Relaxed structures: Cd(0001) on CaWO4(001) (scheelite structure)

The metal film is strained to fit the substrate, and the learned potential PET-MAD placed it. DFT then relaxed the substrate's upper half and the film's two nearest planes, with the rest of the film rigid.

The strained film alone (40 Cd atoms), relaxed in r2SCAN+rVV10:
40
Lattice="5.2165 0 0 0 15.6496 0 0 0 32.5194" pbc="T T F"
Cd 1.4 1.113 18.603
Cd 4.007 2.677 18.638
Cd 1.409 7.367 18.632
Cd 4.013 8.933 18.615
Cd 4.011 15.194 18.639
Cd 1.407 4.242 18.7
Cd 4.015 5.804 18.69
Cd 1.408 10.494 18.667
Cd 4.016 12.057 18.699
Cd 1.407 13.628 18.683
Cd 4.927 1.103 21.348
Cd 2.317 2.661 21.346
Cd 4.928 7.367 21.348
Cd 4.924 4.231 21.352
Cd 2.316 5.8 21.363
Cd 2.322 8.923 21.352
Cd 4.926 10.486 21.354
Cd 2.313 12.057 21.353
Cd 4.92 13.631 21.351
Cd 2.315 15.198 21.357
Cd 1.429 1.102 23.962
Cd 4.037 2.667 23.962
Cd 1.429 4.231 23.962
Cd 4.037 5.796 23.962
Cd 1.429 7.361 23.962
Cd 4.037 8.926 23.962
Cd 1.429 10.491 23.962
Cd 4.037 12.056 23.962
Cd 1.429 13.621 23.962
Cd 4.037 15.186 23.962
Cd 4.907 1.102 26.747
Cd 2.298 2.667 26.747
Cd 4.907 4.231 26.747
Cd 2.298 5.796 26.747
Cd 4.907 7.361 26.747
Cd 2.298 8.926 26.747
Cd 4.907 10.491 26.747
Cd 2.298 12.056 26.747
Cd 4.907 13.621 26.747
Cd 2.298 15.186 26.747

The substrate's slab alone (12 Ca, 48 O and 12 W atoms), relaxed in r2SCAN+rVV10:
72
Lattice="5.2165 0 0 0 15.6496 0 0 0 32.5194" pbc="T T F"
O 4.069 0.885 5.5
O 1.153 4.341 5.501
O 4.069 6.101 5.5
O 1.153 9.557 5.501
O 4.069 11.318 5.5
O 1.153 14.774 5.501
W 0.002 0.004 6.503
Ca 2.61 2.612 6.505
W 0.002 5.221 6.503
Ca 2.61 7.829 6.505
W 0.002 10.437 6.503
Ca 2.61 13.045 6.505
O 0.915 1.295 7.402
O 4.304 3.931 7.402
O 0.915 6.512 7.402
O 4.304 9.147 7.402
O 0.915 11.728 7.402
O 4.304 14.364 7.402
O 3.473 1.25 8.287
O 1.745 3.975 8.285
O 3.473 6.466 8.287
O 1.745 9.191 8.285
O 3.473 11.683 8.287
O 1.745 14.408 8.285
W 2.61 0.003 9.245
Ca 0.001 2.611 9.237
W 2.61 5.219 9.245
Ca 0.001 7.827 9.237
W 2.61 10.436 9.245
Ca 0.001 13.044 9.237
O 1.349 0.814 10.221
O 3.867 4.403 10.221
O 1.349 6.03 10.221
O 3.867 9.62 10.221
O 1.349 11.247 10.221
O 3.867 14.836 10.221
O 3.843 1.789 11.102
O 1.375 3.428 11.101
O 3.843 7.005 11.102
O 1.375 8.645 11.101
O 3.843 12.222 11.102
O 1.375 13.861 11.101
Ca 0.001 0.001 12.074
W 2.609 2.609 12.097
Ca 0.001 5.217 12.074
W 2.609 7.825 12.097
Ca 0.001 10.434 12.074
W 2.609 13.042 12.097
O 1.727 1.36 13.041
O 3.492 3.858 13.04
O 1.727 6.576 13.041
O 3.492 9.075 13.04
O 1.727 11.793 13.041
O 3.492 14.291 13.04
O 4.29 1.326 13.908
O 0.93 3.892 13.908
O 4.29 6.543 13.908
O 0.93 9.108 13.908
O 4.29 11.759 13.908
O 0.93 14.325 13.908
Ca 2.611 0 14.812
W 0.003 2.608 14.805
Ca 2.611 5.217 14.812
W 0.003 7.825 14.805
Ca 2.611 10.433 14.812
W 0.003 13.041 14.805
O 1.143 1.72 15.811
O 4.08 3.496 15.812
O 1.143 6.937 15.811
O 4.08 8.713 15.812
O 1.143 12.154 15.811
O 4.08 13.929 15.812

The strained film alone (40 Cd atoms), relaxed in r2SCAN+rVV10:
40
Lattice="5.2165 0 0 0 15.6496 0 0 0 32.5194" pbc="T T F"
Cd 1.58 1.093 18.399
Cd 4.189 2.658 18.399
Cd 1.58 4.223 18.399
Cd 4.189 5.788 18.399
Cd 1.58 7.353 18.399
Cd 4.189 8.918 18.399
Cd 1.58 10.483 18.399
Cd 4.189 12.048 18.399
Cd 1.581 13.613 18.399
Cd 4.189 15.178 18.399
Cd 5.078 1.091 21.074
Cd 2.47 2.656 21.074
Cd 5.078 4.221 21.074
Cd 2.47 5.786 21.074
Cd 5.078 7.351 21.074
Cd 2.47 8.916 21.074
Cd 5.078 10.481 21.074
Cd 2.47 12.046 21.074
Cd 5.078 13.611 21.074
Cd 2.47 15.176 21.074
Cd 1.584 1.092 23.661
Cd 4.192 2.657 23.661
Cd 1.584 4.222 23.661
Cd 4.192 5.787 23.661
Cd 1.584 7.352 23.661
Cd 4.192 8.917 23.661
Cd 1.584 10.482 23.661
Cd 4.192 12.047 23.661
Cd 1.584 13.612 23.661
Cd 4.192 15.177 23.661
Cd 5.061 1.092 26.446
Cd 2.453 2.657 26.446
Cd 5.061 4.222 26.446
Cd 2.453 5.787 26.446
Cd 5.061 7.352 26.446
Cd 2.453 8.917 26.446
Cd 5.061 10.482 26.446
Cd 2.453 12.047 26.446
Cd 5.061 13.612 26.446
Cd 2.453 15.177 26.446
